Relaxed structures: P-62m SrAs(10-10) on I-42d CuGaTe2(110)

2 cells of SrAs(10-10) on 2 of CuGaTe2(110), with [1-210] along [1-10]; the film is strained by +2.7% and −4.1% in the plane and +0.3% along its normal. The learned potential PET-MAD placed the film on the substrate, for up to three pairs of terminations. DFT then relaxed up to 6 Å on each side of the interface, with the rest of the substrate held and the rest of the film rigid, and the same atoms of each slab alone.

The interface (48 As, 22 Cu, 22 Ga, 48 Sr and 44 Te atoms), relaxed in r2SCAN+rVV10:
184
Lattice="4.9109 6.925 0 -9.7651 6.925 0 0 0 64" pbc="T T F"
Te -5.002 6.11 6.98
Te 2.336 6.11 6.98
Te -0.088 2.702 7.263
Te -2.515 9.627 7.263
Ga -2.907 7.133 7.925
Ga 4.431 7.133 7.925
Cu -5.235 3.822 7.954
Cu 2.103 3.822 7.954
Cu -5.907 6.836 9.275
Cu 1.431 6.836 9.275
Te -6.102 9.444 9.426
Te 1.236 9.444 9.426
Ga -1.241 3.525 9.46
Te -8.438 6.148 9.518
Te -1.1 6.148 9.518
Ga -3.668 10.45 9.46
Te -4.848 6.083 11.509
Te 2.49 6.083 11.509
Cu 0 0.014 11.569
Te -0.034 2.576 11.624
Cu -2.427 6.939 11.569
Te -2.461 9.501 11.624
Ga -7.308 10.366 11.573
Ga 0.03 10.366 11.573
Te -1.235 6.019 13.648
Te -3.662 12.944 13.648
Te -3.634 2.637 13.746
Cu -1.214 3.462 13.697
Ga -6.096 6.925 13.697
Ga 1.242 6.925 13.697
Te -6.061 9.562 13.746
Cu -3.641 10.387 13.697
Ga 0 0 15.819
Te 0.035 2.637 15.771
Cu -4.883 3.463 15.819
Cu 2.455 3.463 15.819
Ga -2.427 6.925 15.819
Te -2.392 9.562 15.771
Te -4.904 6.019 15.868
Te 2.434 6.02 15.868
Ga -1.214 3.462 17.942
Cu -6.096 6.925 17.942
Cu 1.242 6.925 17.942
Te -6.117 9.482 17.893
Te 1.221 9.482 17.893
Ga -3.641 10.387 17.942
Te -8.516 6.099 17.991
Te -1.178 6.099 17.991
Te -4.847 6.099 20.015
Te 2.491 6.099 20.015
Cu 0 0 20.064
Te -0.021 2.557 20.113
Ga -4.883 3.463 20.064
Ga 2.455 3.463 20.064
Cu -2.427 6.925 20.064
Te -2.448 9.482 20.113
Te -1.235 6.019 22.138
Te -3.662 12.944 22.138
Te -3.634 2.637 22.235
Cu -1.214 3.462 22.187
Ga -6.096 6.925 22.187
Ga 1.242 6.925 22.187
Te -6.061 9.562 22.235
Cu -3.641 10.387 22.187
Te -2.339 9.547 24.152
Te 0.016 2.627 24.26
Cu -4.869 3.535 24.302
Ga -9.736 6.941 24.331
Ga -2.433 6.907 24.293
Te 2.465 5.972 24.353
Te -4.918 6.072 24.406
Cu -7.306 10.307 24.364
Ga -3.975 10.459 25.984
Cu 1.239 7.049 26.302
Te -1.096 5.982 26.399
Te 1.182 9.546 26.408
Ga -1.152 3.312 26.521
Te -8.439 6.098 26.483
Cu -5.929 7.027 26.587
Te -6.299 9.581 26.613
Cu -3.067 6.917 27.576
Te -2.741 9.383 28.041
Te 2.288 6.215 28.431
Cu -4.973 13.629 28.517
Ga -0.249 10.03 28.62
Te 0.042 2.4 28.686
Te -4.889 5.767 28.786
Ga -4.915 10.01 29.833
Sr -2.338 3.606 30.642
Sr -7.151 7.162 30.599
As -4.894 12.376 30.602
Sr 1.838 4.154 30.715
As 1.943 7.457 30.763
Sr -3.063 7.751 30.832
As -0.078 8.876 30.811
As -2.878 11.068 31.275
As -0.172 3.623 33.101
As -2.912 5.641 33.114
Sr 4.149 7.391 33.084
As -7.887 9.072 33.12
Sr -5.622 4.027 33.231
Sr -0.008 6.779 33.182
As -4.989 7.086 33.172
Sr -4.94 10.228 33.242
Sr -2.321 3.513 35.403
Sr -7.204 6.975 35.403
As 1.953 7.336 35.534
As -0.119 8.826 35.537
As -2.929 10.798 35.534
As -5.002 12.288 35.537
Sr 1.766 4.104 35.662
Sr -3.116 7.567 35.662
Sr -0.688 0.643 37.802
Sr -5.57 4.106 37.802
As -0.503 3.875 37.928
As -2.575 5.364 37.926
As -5.385 7.337 37.928
As -7.458 8.826 37.926
Sr 0.135 6.976 38.058
Sr -4.748 10.439 38.058
Sr -2.46 3.329 40.319
Sr 1.638 3.928 40.321
Sr -7.342 6.791 40.319
As 2.341 7.074 40.319
Sr -3.244 7.391 40.321
As -0.517 9.084 40.319
As -2.542 10.536 40.319
As -5.399 12.547 40.319
Sr 0.134 6.975 42.58
Sr -4.748 10.438 42.58
As -0.502 3.873 42.711
As -2.575 5.363 42.713
As -5.385 7.336 42.711
As -7.457 8.826 42.713
Sr -0.689 0.642 42.838
Sr -5.572 4.104 42.838
Sr 1.768 4.106 44.979
Sr -3.115 7.568 44.979
As 1.953 7.337 45.105
As -0.12 8.826 45.102
As -2.93 10.8 45.105
As -5.002 12.289 45.102
Sr -2.321 3.514 45.235
Sr -7.203 6.976 45.235
As -0.115 3.611 47.496
As -2.972 5.622 47.496
Sr -0.004 6.791 47.496
As -4.997 7.074 47.496
Sr 4.094 7.391 47.497
As -7.855 9.084 47.496
Sr -4.887 10.254 47.496
Sr -0.789 10.853 47.497
Sr -2.321 3.513 49.756
Sr -7.204 6.975 49.756
As 1.953 7.336 49.887
As -0.119 8.826 49.89
As -2.929 10.798 49.887
As -5.002 12.288 49.89
Sr 1.766 4.104 50.015
Sr -3.116 7.567 50.015
Sr -0.688 0.643 52.156
Sr -5.57 4.106 52.156
As -0.503 3.875 52.282
As -2.575 5.364 52.279
As -5.385 7.337 52.282
As -7.458 8.826 52.279
Sr 0.135 6.976 52.411
Sr -4.748 10.439 52.411
Sr -2.472 3.313 54.594
Sr -7.355 6.776 54.594
Sr 1.629 3.917 54.651
Sr -3.254 7.379 54.651
As 2.33 7.063 54.77
As -0.514 9.077 54.771
As -2.552 10.525 54.77
As -5.396 12.54 54.771
As -0.545 3.888 56.933
As -2.565 5.326 56.944
Sr 0.009 6.806 56.868
As -5.428 7.35 56.933
As -7.447 8.789 56.944
Sr -4.873 10.269 56.868
Sr -0.5 0.915 57.053
Sr -5.383 4.378 57.053

The strained slab of P-62m SrAs(10-10) alone (48 As and 48 Sr atoms), relaxed in r2SCAN+rVV10:
96
Lattice="4.9109 6.925 0 -9.7651 6.925 0 0 0 40.32" pbc="T T F"
Sr 1.952 4.376 7.021
Sr -2.931 7.838 7.021
As 1.921 7.333 7.087
As -0.13 8.786 7.079
As -2.962 10.795 7.087
As -5.012 12.249 7.079
Sr -2.469 3.315 7.227
Sr -7.352 6.777 7.228
As -0.133 3.601 9.313
As -2.971 5.612 9.315
As -5.016 7.064 9.314
As -7.853 9.075 9.315
Sr -0.004 6.795 9.442
Sr 4.066 7.356 9.391
Sr -4.886 10.257 9.442
Sr -0.816 10.818 9.391
Sr -2.327 3.508 11.658
Sr -7.209 6.971 11.658
As 1.948 7.332 11.789
As -0.125 8.821 11.791
As -2.935 10.794 11.789
As -5.008 12.284 11.791
Sr 1.761 4.1 11.916
Sr -3.122 7.563 11.916
Sr -0.693 0.639 14.057
Sr -5.576 4.101 14.057
As -0.508 3.87 14.183
As -2.581 5.36 14.18
As -5.391 7.333 14.183
As -7.463 8.822 14.18
Sr 0.129 6.972 14.313
Sr -4.754 10.434 14.313
Sr -2.465 3.325 16.573
Sr 1.633 3.924 16.575
Sr -7.348 6.787 16.573
As 2.335 7.069 16.573
Sr -3.25 7.386 16.575
As -0.523 9.08 16.573
As -2.547 10.532 16.573
As -5.405 12.543 16.573
Sr 0.129 6.971 18.834
Sr -4.754 10.433 18.834
As -0.508 3.869 18.965
As -2.581 5.359 18.968
As -5.39 7.332 18.965
As -7.463 8.821 18.968
Sr -0.695 0.638 19.093
Sr -5.577 4.1 19.093
Sr 1.762 4.101 21.233
Sr -3.12 7.564 21.233
As 1.947 7.333 21.359
As -0.125 8.822 21.357
As -2.935 10.795 21.359
As -5.008 12.285 21.357
Sr -2.327 3.51 21.489
Sr -7.209 6.972 21.489
As -0.12 3.607 23.75
As -5.003 7.069 23.75
As -2.978 5.618 23.75
Sr -0.01 6.787 23.75
Sr 4.088 7.387 23.752
As -7.86 9.08 23.75
Sr -4.892 10.25 23.75
Sr -0.794 10.849 23.752
Sr -2.327 3.508 26.011
Sr -7.209 6.971 26.011
As 1.948 7.332 26.142
As -0.125 8.821 26.144
As -2.935 10.794 26.142
As -5.008 12.284 26.144
Sr 1.761 4.1 26.269
Sr -3.122 7.563 26.269
Sr -0.693 0.639 28.41
Sr -5.576 4.101 28.41
As -0.508 3.87 28.536
As -2.581 5.36 28.533
As -5.391 7.333 28.536
As -7.463 8.822 28.533
Sr 0.129 6.972 28.666
Sr -4.754 10.434 28.666
Sr -2.478 3.309 30.849
Sr -7.36 6.771 30.849
Sr 1.623 3.913 30.905
Sr -3.259 7.375 30.905
As 2.325 7.058 31.024
As -0.519 9.073 31.025
As -2.558 10.521 31.024
As -5.402 12.535 31.025
Sr 0.004 6.802 33.123
Sr -4.879 10.265 33.123
As -0.551 3.884 33.188
As -2.571 5.322 33.198
As -5.434 7.346 33.188
As -7.453 8.784 33.198
Sr -0.506 0.911 33.308
Sr -5.388 4.373 33.308
